Relaxed structures: Mg3Si on amorphous HfSiO4

The learned potential PET-MAD made the oxide and the electrode by melting and quenching. DFT then relaxed the atoms toward forces of 0.1 eV/Å.

A periodic stack of oxide and electrode (Hf19Mg44O76Si33), relaxed in r2SCAN:
172
Lattice="10.5 0 0 0 10.5 0 0 0 27.1455" pbc="T T T"
O 6.819 2.166 0.364
O 7.591 7.5 0.437
O 2.476 9.453 0.457
Hf 9.632 8.531 0.806
O 5.504 9.35 0.756
Si 10.297 1.97 0.869
O 6.174 4.956 1.122
O 0.028 6.797 1.118
O 4.304 6.81 1.148
O 1.28 1.646 1.397
Si 6.745 8.535 1.382
Hf 5.948 0.827 1.571
O 7.879 9.747 1.562
O 3.517 4.245 1.716
O 3.913 0.852 1.8
Si 4.678 5.394 1.776
O 9.165 2.05 2.08
Hf 7.377 3.564 2.099
O 8.833 4.901 2.055
Hf 2.006 10.27 2.18
O 10.453 9.785 2.27
Si 9.862 6.085 2.401
O 5.494 2.675 2.514
Hf 3.527 2.551 2.762
O 8.995 7.439 2.85
O 6.484 8.003 2.894
O 7.018 0.939 3.321
O 2.647 8.823 3.343
Hf 8.936 0.299 3.353
O 4.991 5.558 3.369
O 0.375 5.735 3.587
O 2.131 1.137 3.812
Si 7.77 7.785 3.876
O 7.186 3.82 4.167
O 8.238 9.165 4.579
O 4.211 1.97 4.709
Si 4.407 5.855 4.844
O 7.584 6.504 4.805
Mg 6.185 1.961 4.939
Si 2.957 8.46 4.888
O 2.996 5.08 5.047
O 9.584 0.929 5.128
O 4.243 7.456 5.064
Si 2.995 0.983 5.221
Si 7.091 5.027 5.277
Hf 1.163 5.732 5.357
O 1.703 7.642 5.529
O 3.303 9.918 5.568
O 0.133 3.822 5.685
O 5.563 5.203 5.802
O 2.12 1.599 6.422
Mg 8.375 10.158 6.394
O 8.054 4.617 6.494
Hf 0.159 1.742 6.672
Si 9.617 4.423 6.841
O 10.33 5.886 7.027
Si 6.328 0.919 7.459
O 9.686 3.174 7.861
Mg 4.598 2.671 8.399
Si 10.12 10.484 8.59
Mg 10.405 6.976 8.727
Mg 8.194 2.236 8.882
Mg 2.202 0.395 9.054
Mg 7.782 9.136 9.238
Mg 3.218 5.268 9.649
Mg 5.33 0.075 9.919
Mg 5.127 7.639 10.941
Si 8.33 3.942 11.017
Mg 8.168 6.648 11.022
Mg 0.106 9.101 10.98
Mg 0.419 4.929 11.139
Mg 3.578 2.163 11.218
Si 3.148 9.554 11.163
Mg 10.004 1.699 11.387
Mg 6.867 1.825 12.018
Si 3.247 4.859 12.321
Mg 2.283 7.394 12.318
Mg 7.664 9.413 12.254
Mg 6.008 4.676 12.419
Si 1.553 3.011 12.713
Mg 1.595 0.201 13.182
Si 6.453 7.298 13.411
Mg 9.105 3.784 13.526
Mg 4.612 9.373 13.508
Mg 10.008 7.906 13.899
Mg 8.871 0.723 14.173
Mg 4.011 2.525 14.214
Mg 1.408 5.351 14.378
Si 6.796 2.65 14.594
Mg 4.196 6.295 14.712
Si 2.142 8.286 14.933
Mg 0.88 2.458 15.282
Mg 7.101 5.443 15.267
Si 3.167 0.087 15.425
Mg 7.624 8.693 15.545
Si 9.645 5.25 15.675
Mg 5.891 0.559 16.139
Si 3.04 4.164 16.163
Mg 0.347 10.143 16.233
Mg 8.514 2.853 16.741
Mg 5.523 3.468 16.747
Mg 0.228 7.309 16.946
Mg 3.27 8.771 17.381
Mg 2.67 1.625 17.552
Mg 0.701 4.3 17.679
Mg 5.355 6.297 17.688
Si 10.423 1.636 18.268
Mg 8.019 10.247 18.316
Si 3.56 4.051 18.527
Mg 2.324 6.473 18.957
Mg 5.367 2.129 19.357
Mg 1.138 9.807 19.495
O 6.202 6.433 19.574
O 7.176 9.233 19.938
Si 6.866 7.672 20.405
O 4.688 0.571 20.516
Mg 0.115 3.018 20.678
Hf 4.804 5.333 20.707
O 6.032 3.587 20.808
O 2.83 6.164 20.89
O 8.302 7.148 21.022
O 10.343 9.044 20.977
O 2.124 10.39 21.283
O 8.749 3.195 21.526
O 5.709 7.99 21.489
Si 3.467 0.734 21.577
Si 9.662 7.727 21.647
O 7.121 1.277 21.7
O 0.277 6.579 21.73
Hf 6.151 9.995 21.688
Si 7.139 2.917 21.763
O 1.307 4.233 21.994
Si 1.692 5.814 21.992
O 3.213 2.231 22.07
O 0.464 1.73 22.328
Hf 0.424 10.155 22.634
O 4.794 5.343 22.651
O 4.367 0.013 22.875
Hf 9.14 2.002 23.226
O 9.396 8.348 23.189
O 7.101 3.115 23.403
O 6.951 9.368 23.42
Hf 1.895 2.869 23.469
O 2.238 6.247 23.463
O 1.421 8.885 23.929
Si 8.059 8.531 24.197
Si 4.125 0.475 24.456
O 2.589 1.072 24.472
O 10.412 3.241 24.463
Hf 4.096 5.493 24.492
O 3.07 3.855 24.622
O 0.04 0.4 24.689
O 7.822 7.038 24.738
O 5.243 1.472 24.999
O 8.27 1.513 25.092
Hf 1.254 7.14 25.091
Hf 6.644 2.795 25.401
O 3.926 9.693 25.408
O 5.669 4.531 25.485
Si 9.229 0.329 25.621
O 0.007 5.618 25.631
O 5.298 7.05 25.598
O 8.415 9.431 25.561
Si 9.884 4.162 25.743
Hf 1.775 9.895 25.704
O 8.223 4.314 25.869
O 2.868 6.389 25.957
Hf 6.919 6.05 26.174
O 0.205 8.6 26.326
Hf 3.851 8.011 26.739
O 9.785 0.623 27.126
O 10.264 3.275 27.077

A periodic stack of oxide and electrode (Hf19Mg44O76Si33), relaxed in r2SCAN:
172
Lattice="10.5 0 0 0 10.5 0 0 0 27.2936" pbc="T T T"
O 1.419 4.677 0.239
O 2.69 10.412 0.303
O 5.203 0.889 0.535
O 8.96 1.168 0.533
O 3.908 5.33 0.476
O 1.715 7.686 0.501
O 3.356 2.745 0.842
Hf 5.665 9.405 0.808
Si 2.783 4.312 0.985
O 7.512 9.047 1.067
Hf 1.254 9.518 1.297
O 9.993 3.341 1.553
Hf 8.648 7.534 1.601
Si 9.8 1.764 1.776
O 5.943 3.909 2.012
O 9.557 5.686 1.958
O 0.641 0.927 2.121
Hf 4.984 2.24 2.066
O 6.994 6.472 2.11
O 4.864 8.87 2.536
O 2.729 4.47 2.59
O 10.036 8.716 2.661
Si 6.474 5.179 2.907
O 2.551 9.908 3.142
O 8.918 1.856 3.186
O 6.324 1.129 3.281
Hf 9.681 4.326 3.456
O 3.869 1.952 3.74
Si 3.85 9.09 3.728
O 7.681 4.536 3.812
O 5.266 5.584 3.935
Si 7.796 1 4.019
O 1.085 2.992 4.026
Si 1.973 4.392 3.996
O 0.813 5.51 4.117
Hf 1.711 1.026 4.155
Si 9.721 9.178 4.247
O 8.25 9.961 4.186
O 3.25 7.819 4.545
O 0.242 10.355 4.673
O 4.595 10.008 4.906
O 3.092 4.449 5.14
O 9.711 7.854 5.143
Hf 5.316 1.74 5.202
Si 4.607 5.024 5.3
O 7.391 1.818 5.376
O 9.545 4.409 5.496
O 5.498 3.719 5.744
O 2.565 0.635 5.929
Mg 7.66 3.969 5.948
Si 3.221 7.383 6.129
Hf 10.219 6.176 6.209
O 4.422 6.282 6.32
Si 3.817 10.23 6.394
O 1.815 6.814 6.669
O 4.933 0.75 7.012
O 3.566 8.759 6.991
Si 7.925 5.968 7.818
Mg 1.956 6.502 8.715
Si 10.076 5.339 8.827
Mg 5.869 1.178 8.857
Mg 8.984 8.088 8.872
Mg 9.148 2.827 9.17
Mg 6.118 4.25 9.173
Mg 0.744 9.822 10.017
Mg 6.152 7.16 10.06
Mg 8.398 0.087 10.158
Si 3.882 5.482 10.38
Si 0.195 7.108 10.737
Mg 4.11 2.604 10.896
Mg 1.27 4.467 10.901
Mg 8.611 5.282 11.127
Si 2.983 0.092 11.377
Mg 7.164 2.392 11.389
Mg 2.882 7.738 11.524
Mg 5.678 10.093 11.586
Mg 10.309 1.807 11.805
Mg 8.42 8.174 11.95
Mg 5.942 4.894 12.229
Mg 0.61 9.384 12.946
Mg 2.363 1.98 13.321
Mg 3.142 4.916 13.262
Mg 0.222 6.051 13.313
Mg 8.259 0.417 13.458
Mg 5.6 1.912 13.831
Mg 8.503 3.673 13.843
Mg 5.005 7.1 13.936
Mg 3.644 9.785 13.973
Si 6.368 9.288 14.262
Si 2.244 7.496 14.397
Mg 8.099 6.831 14.528
Si 0.136 1.108 14.572
Mg 6.054 4.652 15.219
Si 3.74 3.144 15.329
Mg 0.88 3.551 15.505
Mg 0.367 9.301 15.931
Si 8.811 2.046 16.005
Mg 3.601 5.634 16.278
Si 5.172 10.09 16.297
Mg 0.69 6.33 16.369
Mg 2.725 0.989 16.469
Mg 7.846 10.092 16.535
Mg 6.184 7.416 16.655
Mg 8.61 4.713 16.758
Mg 5.94 2.195 16.903
Mg 3.148 8.394 16.889
Si 8.956 7.693 17.104
Mg 0.126 1.479 17.878
Si 6.299 4.643 18.23
Si 2.379 6.217 18.522
Mg 3.862 3.951 18.912
Mg 0.336 7.747 19.062
Mg 7.62 6.723 19.243
Mg 4.718 7.045 19.26
O 0.225 1.524 20.321
O 0.84 9.243 20.278
O 4.563 3.512 20.867
O 8.015 5.68 20.946
O 10.195 4.133 20.98
O 10.312 6.886 20.979
Si 0.356 0.068 21.061
Hf 6.043 4.984 21.298
Si 0.448 2.785 21.43
O 2.049 3.001 21.425
Si 9.515 5.541 21.481
O 9.427 10.023 21.671
Si 3.582 2.815 21.941
O 3.854 1.234 22.208
O 4.711 6.13 22.237
Hf 0.843 8.201 22.191
O 2.822 8.518 22.394
O 1.334 10.461 22.383
O 10.371 2.112 22.797
O 6.83 4.487 23.111
O 9.626 5.571 23.117
O 1.574 6.442 23.096
O 3.766 3.598 23.338
Hf 3.264 10.312 23.375
Hf 3.621 7.026 23.52
Hf 8.774 10.01 23.505
O 7.107 0.623 23.617
O 7.57 8.456 23.686
O 1.106 3.999 23.946
Si 0.536 5.469 23.928
O 4.804 8.804 23.877
O 10.347 8.616 23.974
Hf 0.767 2.177 24.607
Si 6.238 8.396 24.588
O 2.179 0.662 24.855
Si 3.713 3.987 24.892
Si 6.397 0.691 25.046
O 4.79 0.915 24.994
Hf 6.726 4.944 24.981
O 3.359 5.582 25.034
O 5.999 6.842 25.002
O 9.563 0.692 25.056
O 2.369 7.988 25.214
O 0.297 5.972 25.448
O 5.189 3.815 25.54
O 2.659 2.981 25.636
O 6.5 9.635 25.72
Hf 0.431 8.055 25.905
O 7.307 1.72 25.951
O 10 2.847 26.102
Si 8.91 1.609 26.262
O 8.189 4.73 26.258
Hf 3.49 1.312 26.553
Hf 3.254 6.914 26.785
O 4.713 8.111 27.04
O 0.066 9.597 27.066
O 9.464 7.087 27.152
Hf 9.917 4.973 27.273

A periodic stack of oxide and electrode (Hf19Mg44O76Si33), relaxed in r2SCAN:
172
Lattice="10.5 0 0 0 10.5 0 0 0 26.9377" pbc="T T T"
Hf 7.95 2.724 0.045
O 3.576 5.336 0.172
Hf 1.101 2.358 0.335
O 5.569 9.546 0.339
Hf 10.29 5.937 0.506
O 1.328 7.273 0.552
Si 2.191 8.603 0.733
O 8.067 9.003 0.701
O 9.762 2.183 1.147
O 5.737 6.928 1.316
Si 5.227 8.467 1.484
O 3.599 8.23 1.579
O 1.321 9.704 1.582
O 9.083 6.807 1.756
O 2.334 2.268 1.89
Hf 4.363 5.637 1.852
O 7.451 2.852 2.106
O 0.513 4.835 2.061
O 4.731 3.51 2.314
Hf 8.262 8.36 2.547
O 4.504 0.926 2.833
Si 3.619 2.258 2.804
O 6.077 8.885 2.827
Si 6.249 3.408 3.013
Si 0.829 9.795 3.134
O 7.908 0.124 3.207
Hf 9.071 1.71 3.253
O 6.458 5.001 3.345
O 0.271 0.768 3.43
O 10.095 8.757 3.447
O 3.22 5.92 3.456
Si 0.107 4.882 3.589
O 9.021 4.715 3.84
Hf 5.956 0.146 3.988
O 2.155 9.46 3.992
O 6.193 2.405 4.26
O 3.261 2.732 4.315
O 0.74 3.563 4.305
Si 7.678 5.452 4.43
O 0.732 6.212 4.415
O 8.005 7.047 4.38
Si 2.378 6.184 4.799
O 4.673 9.421 5.108
O 8.839 2.153 5.169
Si 2.053 3.298 5.22
Mg 9.839 7.715 5.221
Si 3.083 9.16 5.279
O 2.78 7.543 5.567
O 6.681 0.454 5.828
O 7.24 4.727 5.811
O 2.476 4.834 5.777
Hf 7.021 2.41 6.263
O 1.735 2.293 6.42
O 2.605 10.101 6.502
Mg 10.181 1.711 6.702
Mg 5.958 9.6 7.044
O 5.08 2.281 7.118
Si 9.766 9.465 7.169
Hf 3.42 1.277 7.632
Mg 7.33 5.59 7.678
Mg 2.23 4.896 8.006
Mg 1.742 9.074 7.974
Si 9.902 4.688 8.34
Si 8.37 2.796 8.61
Si 7.975 8.898 8.633
Si 4.708 5.589 8.714
Mg 5.621 3.186 8.925
Mg 10.197 7.258 8.918
Si 4.357 9.697 9.181
Si 2.205 2.539 9.654
Mg 9.945 10.348 9.724
Mg 2.856 7.215 9.891
Mg 5.923 7.573 9.89
Mg 6.89 0.31 10.199
Si 4.331 1.393 10.388
Mg 8.433 5.18 10.604
Mg 0.908 4.729 10.745
Mg 2.238 10.072 10.759
Si 8.657 2.328 10.991
Si 0.588 1.746 11.237
Mg 4.348 5.093 11.311
Mg 8.277 8.379 11.46
Mg 0.608 7.744 11.774
Si 6.595 6.348 12.254
Mg 2.908 2.817 12.628
Mg 4.889 0.206 12.861
Mg 7.008 3.71 12.922
Mg 8.039 0.604 13.165
Mg 3.376 8.049 13.22
Mg 10.098 3.262 13.325
Mg 1.525 0.188 13.445
Mg 8.976 6.172 13.509
Mg 1.722 5.561 13.599
Mg 6.59 8.174 14.113
Mg 4.715 5.471 14.291
Mg 10.457 8.465 14.701
Si 3.442 1.412 14.861
Si 10.043 0.76 15.091
Mg 6.012 2.031 15.19
Mg 1.379 2.833 15.691
Mg 4.639 9.71 15.807
Mg 7.17 5.041 15.943
Mg 10.353 5.466 16.078
Si 8.418 7.448 16.081
Mg 7.822 10.079 16.119
Mg 8.819 2.686 16.215
Mg 2.649 7.212 16.194
Mg 1.749 10.321 16.473
Mg 5.676 7.223 17.087
Mg 3.887 2.13 17.462
Mg 0.081 8.058 17.709
Mg 2.245 4.742 18.162
Mg 5.538 4.547 18.797
O 1.301 5.023 19.865
O 0.209 7.904 19.871
Si 0.48 6.318 20.396
O 8.538 9.451 20.503
O 5.741 9.726 20.471
O 9.484 5.737 20.608
O 7.009 7.319 20.623
O 3.084 0.093 20.736
O 6.203 4.464 20.744
O 0.481 10.396 20.925
Si 7.073 8.88 20.99
Si 10.059 9.063 20.98
O 1.649 2.351 21.192
Si 4.273 9.583 21.211
O 3.851 8.031 21.257
Si 1.765 0.762 21.429
Hf 7.719 5.665 21.429
O 1.422 6.449 21.776
Hf 1.464 4.171 22.073
O 3.441 4.681 22.061
O 10.062 8.345 22.406
Hf 5.287 3.892 22.494
O 5.572 1.991 22.555
O 6.925 9.041 22.615
O 7.888 3.877 22.831
Hf 3.555 6.763 22.75
O 4.449 10.055 22.781
O 5.534 6.012 22.956
O 1.824 0.63 23.146
O 10.231 2.307 23.115
O 7.998 1.11 23.222
O 10.412 5.054 23.228
O 8.156 6.559 23.193
Hf 6.217 0.359 23.529
Si 8.639 2.535 23.452
O 2.075 8.332 23.527
Hf 0.448 7.003 23.615
O 1.951 3.191 23.875
Si 1.044 1.843 23.998
Hf 6.541 7.441 24.09
O 2.299 5.92 24.204
O 4.487 7.902 24.325
Hf 3.267 9.516 24.457
O 4.592 3.675 24.566
Hf 8.664 5.164 24.767
O 4.886 0.916 25.037
O 8.577 3.006 25.015
O 6.893 9.269 25.107
O 10.012 6.576 25.389
O 0.806 1.384 25.509
Hf 2.779 4.478 25.494
Si 4.731 2.426 25.686
O 3.228 2.558 26.328
O 2.629 9.326 26.296
O 1.035 4.169 26.489
O 7.612 0.81 26.556
O 5.96 2.883 26.627
Si 7.086 9.804 26.645
O 8.699 4.71 26.79

A periodic stack of oxide and electrode (Hf19Mg44O76Si33), relaxed in r2SCAN:
172
Lattice="10.5 0 0 0 10.5 0 0 0 25.9212" pbc="T T T"
O 8.835 2.481 0.109
O 2.365 10.258 0.289
Si 10.303 1.874 0.363
O 9.393 7.045 0.617
O 10.102 0.273 0.708
O 6.335 2.812 1.014
O 1.405 5.098 0.995
Si 7.866 3.172 1.226
O 8.174 4.726 1.221
O 6.579 7.793 1.187
O 3.606 2.036 1.478
Hf 0.651 6.859 1.563
O 2.897 7.021 1.626
O 0.45 2.502 1.731
O 4.079 9.254 1.838
Si 2.617 9.867 1.843
Hf 2.373 3.506 1.898
O 8.915 9.043 1.956
O 1.097 9.017 2.078
Hf 8.079 6.467 2.188
Si 10.191 9.955 2.16
O 6.554 0.093 2.372
O 8.262 2.308 2.664
O 3.606 4.83 2.739
Hf 5.586 8.868 3.042
Si 3.331 6.385 3.108
O 9.888 6.395 3.104
O 2.558 0.277 3.2
Si 7.04 1.283 3.301
O 10.313 0.378 3.472
O 7.273 5.232 3.576
O 4.598 7.177 3.632
Hf 10.302 2.481 3.811
O 1.579 3.365 3.809
O 7.342 7.902 3.77
O 5.947 2.251 3.946
O 1.885 6.589 3.886
O 4.754 9.871 4.527
Si 3.355 0.144 4.639
O 7.855 0.581 4.564
O 9.483 4.206 4.721
O 9.738 8.522 4.84
Si 7.968 4.864 4.948
Hf 0.306 6.152 5.088
Si 8.243 7.95 5.095
O 3.635 1.629 5.241
O 0.59 1.735 5.492
O 8.482 6.371 5.589
O 2.292 9.885 5.64
Hf 0.26 10.142 5.686
Hf 5.557 2.67 5.828
Hf 2.29 3.102 5.867
O 7.082 3.966 5.933
Si 7.632 0.115 6.1
O 1.31 4.843 6.147
O 7.484 8.935 6.209
O 4.081 3.908 6.299
O 6.362 0.905 6.697
O 9.094 0.372 6.751
Si 0.219 7.742 7.473
Mg 2.34 9.477 7.727
Mg 1.458 5.237 8.113
Mg 4.368 4 8.412
Mg 8.255 8.508 8.366
Mg 9.957 0.974 8.498
Mg 5.496 0.843 8.579
Mg 2.221 1.944 8.836
Mg 3.861 6.918 9.517
Si 10.487 3.447 9.69
Mg 9.494 6.04 9.707
Si 1.251 7.724 9.696
Mg 7.671 2.84 9.838
Si 7.85 0.116 9.909
Mg 2.835 9.859 10.614
Mg 5.882 9.149 10.886
Mg 10.206 9.573 10.956
Mg 1.582 5.393 11.141
Mg 4.681 1.757 11.428
Mg 6.716 6.146 11.418
Mg 1.584 2.283 11.657
Si 6.636 3.576 12.172
Mg 9.352 3.833 12.167
Mg 7.522 0.706 12.431
Mg 3.912 7.56 12.416
Mg 4.136 4.503 12.698
Mg 9.607 6.77 12.89
Mg 1.721 9.579 13.41
Si 9.425 9.318 13.5
Mg 10.248 1.385 13.805
Mg 4.811 10.07 13.879
Mg 6.929 8.01 14.044
Mg 1.366 4.533 14.125
Mg 5.939 2.343 14.372
Mg 2.719 1.717 14.467
Mg 7.491 5.016 14.459
Mg 4.196 6.676 15.13
Si 0.246 8.339 15.311
Mg 8.004 0.147 15.396
Si 3.935 3.937 15.379
Si 10.001 5.927 15.486
Mg 9.962 3.148 16.104
Mg 2.854 9.283 16.316
Mg 0.304 0.31 16.492
Si 6.136 3.9 16.598
Si 6.447 6.675 16.634
Mg 5.884 9.283 16.715
Mg 4.641 1.488 16.815
Si 2.141 3.203 16.896
Mg 8.728 8.107 17.042
Mg 1.661 6.073 17.13
Mg 7.537 1.869 17.724
Mg 8.371 5.044 17.654
Si 4.184 7.28 17.739
Si 2.366 0.992 18.073
Mg 4.108 4.537 18.282
O 9.654 8.174 18.893
Mg 0.083 1.901 19.17
Si 0.575 7.182 19.301
O 6.309 1.417 19.617
Mg 3.086 9.204 19.639
O 7.672 9.689 19.555
O 4.304 3.293 19.861
Si 9.177 9.294 19.982
O 10.145 0.091 20.132
O 10.325 5.994 20.241
O 1.369 8.272 20.322
Si 6.584 0.002 20.425
O 1.066 3.098 20.461
O 5.255 9.515 20.538
Si 5.575 2.586 20.574
Hf 2.804 2.06 20.907
O 6.723 3.565 21.139
O 2.442 0.088 21.161
O 2.558 5.294 21.422
Hf 0.644 4.764 21.538
O 9.365 8.649 21.48
O 4.088 7.485 21.688
O 4.809 1.761 21.75
Hf 0.751 9.781 21.791
O 7.151 0.336 21.889
Si 5.323 8.531 21.886
O 6.758 7.867 22.029
Si 3.626 6.056 22.322
O 2.274 2.461 22.827
O 4.912 5.234 22.783
O 0.221 0.839 22.869
Hf 6.616 4.305 22.943
O 10.392 3.564 22.964
O 8.119 5.498 23.041
O 0.243 6.598 22.97
Hf 8.514 7.432 22.982
O 4.927 9.539 23.115
Si 0.764 2.272 23.41
O 1.847 8.83 23.424
Hf 6.185 0.731 23.599
O 2.775 6.381 23.734
Si 1.327 7.322 23.894
O 6.231 2.728 24.122
O 9.51 8.624 24.263
O 7.13 7.607 24.711
Hf 3.41 9.64 24.666
O 4.445 0.846 24.792
O 7.274 10.385 24.965
O 0.786 2.149 25.053
O 4.447 8.093 25.331
O 1.446 7.306 25.495
Si 5.862 7.309 25.691
O 3.373 3.994 25.754
O 5.265 5.822 25.774
Hf 3.194 5.965 25.843
Hf 8.397 8.952 25.829
Hf 4.714 2.544 25.898

A periodic stack of oxide and electrode (Hf19Mg44O76Si33), relaxed in r2SCAN:
172
Lattice="10.5 0 0 0 10.5 0 0 0 27.7641" pbc="T T T"
Hf 3.426 6.404 0.038
O 3.657 0.366 0.097
O 9.952 7.527 0.101
O 5.278 2.481 0.172
Hf 8.09 5.974 0.203
O 9.836 2.713 0.637
O 6.72 4.624 0.632
O 4.278 8.22 0.57
O 1.192 9.774 0.566
Si 5.508 3.719 1.171
O 4.042 4.531 1.328
O 9.104 10.462 1.385
O 7.204 7.32 1.515
Hf 0.577 6.381 1.782
Hf 7.515 9.243 1.804
O 5.71 9.928 1.981
O 9.177 5.756 2.1
O 2.763 6.501 2.063
Si 4.46 8.882 2.106
Si 1.473 9.721 2.157
Hf 9.702 1.725 2.278
O 1.378 4.433 2.281
Si 2.894 4.911 2.506
O 3.03 9.521 2.511
O 0.573 8.416 2.612
O 5.819 3.284 2.681
O 0.889 0.591 2.885
O 7.913 1.796 3.123
O 4.976 7.776 3.182
Hf 7.574 6.471 3.479
O 8.4 8.483 3.538
Si 6.978 2.955 3.778
O 0.625 6.349 3.895
O 10.382 2.648 3.991
O 7.909 4.303 4.027
O 3.465 4.604 3.971
Hf 10.097 4.626 4.532
Hf 10.224 7.991 4.529
Hf 1.016 1.288 5.028
O 8.955 6.422 5.022
O 1.049 9.614 4.996
O 6.2 2.549 5.133
O 6.373 6.449 5.103
Hf 4.747 7.631 5.199
O 4.165 9.564 5.162
O 2.767 1.874 5.412
Si 2.885 5.056 5.461
O 3.097 6.653 5.539
O 1.363 4.542 5.654
Hf 4.549 2.424 6.202
Mg 7.721 5.528 6.44
O 3.898 4.347 6.521
O 0.053 8.145 6.705
Si 0.994 9.482 6.669
O 0.267 0.446 6.831
Si 4.056 9.743 6.768
O 4.987 8.453 7.191
O 4.601 0.68 7.266
O 2.498 9.476 7.257
Mg 0.288 4.111 7.388
Mg 9.9 1.355 8.418
Mg 10.034 7.022 8.378
Mg 4.462 4.685 8.574
Si 7.404 5.973 8.969
Mg 5.703 8.094 9.041
Mg 5.042 1.761 9.087
Si 1.555 5.297 9.463
Mg 1.682 2.557 9.85
Mg 9.376 4.536 10.066
Si 8.484 0.113 10.334
Mg 0.463 9.669 10.396
Mg 3.316 10.228 10.445
Mg 3.278 6.964 10.453
Si 6.1 10.44 10.69
Si 0.477 6.98 10.997
Mg 8.3 7.812 10.96
Mg 6.138 5.542 11.314
Si 9.797 2.184 11.435
Mg 7.08 2.312 11.595
Mg 3.973 3.544 11.557
Mg 5.225 8.472 12.148
Mg 1.229 4.604 12.202
Mg 1.54 1.303 12.57
Mg 2.143 8.714 12.707
Mg 4.503 0.866 12.907
Mg 9.376 10.079 12.924
Mg 8.712 4.593 12.974
Mg 3.929 6.048 13.371
Mg 10.37 7.036 13.997
Mg 7.327 7.423 13.968
Mg 6.02 3.556 14.066
Mg 6.757 0.133 14.623
Mg 2.922 3.428 14.554
Mg 9.526 2.117 14.703
Si 0.355 4.5 14.8
Mg 4.342 8.69 15.049
Si 4.715 1.662 15.623
Mg 8.275 4.911 15.808
Mg 5.575 6.013 15.777
Mg 2.057 0.63 15.884
Mg 9.067 9.856 16.189
Mg 2.613 6.119 16.293
Si 6.646 8.643 16.532
Si 0.45 7.981 16.674
Mg 7.195 2.161 16.892
Si 0.044 5.618 17.037
Mg 1.423 3.373 17.247
Si 2.712 8.756 17.165
Si 10.018 1.555 17.394
Mg 4.394 3.707 17.361
Mg 4.855 10.406 17.547
Si 6.657 4.968 17.949
Mg 8.435 7.245 17.887
Mg 4.96 7.338 18.238
Mg 0.662 9.911 18.506
Mg 9.046 3.874 18.662
O 8.62 7.457 19.899
O 0.001 9.45 20.358
O 8.523 4.409 20.638
Hf 7.131 5.957 20.57
O 5.275 5.552 21.009
Si 9.59 8.203 20.951
O 1.731 1.205 21.5
O 0.006 7.147 21.742
Hf 10.449 0.497 21.772
O 9.454 2.179 21.795
O 3.555 3.182 21.918
Si 9.124 3.749 22.009
O 8.804 9.147 22.094
O 2.229 5.935 22.245
Hf 3.963 5.074 22.346
O 7.478 6.968 22.308
Si 2.902 1.812 22.448
O 10.454 4.569 22.433
O 4.046 0.702 22.716
Si 0.679 6.01 22.677
O 6.255 9.326 22.79
Si 7.565 8.425 22.966
O 7.969 3.917 23.148
O 0.286 10.44 23.588
O 6.746 1.661 23.739
O 5.053 5.96 23.828
Hf 5.47 0.228 23.903
O 2.209 2.082 23.926
Si 7.318 3.04 24.349
O 0.557 6.373 24.253
O 3.557 4.186 24.516
O 7.915 8.527 24.582
Si 2.462 3.129 25.114
O 6.141 3.88 25.09
Si 4.945 4.967 25.07
Si 0.799 10.212 25.075
O 2.392 10.097 25.264
O 8.433 2.707 25.462
O 1.057 3.783 25.503
O 5.543 8.951 25.636
O 4.846 0.874 25.749
O 0.177 8.777 25.686
Si 7.066 8.405 25.978
O 0.025 0.708 26.163
Hf 0.584 6.772 26.16
O 2.588 7.614 26.405
O 3.052 2.601 26.527
Hf 9.97 3.203 26.505
O 4.61 5.487 26.542
O 7.14 6.892 26.495
Hf 3.725 9.388 26.545
O 9.541 5.166 26.729
Si 4.235 1.63 27.05
O 7.79 9.298 27.204
Hf 9.912 9.641 27.427
O 1.503 5.784 27.71
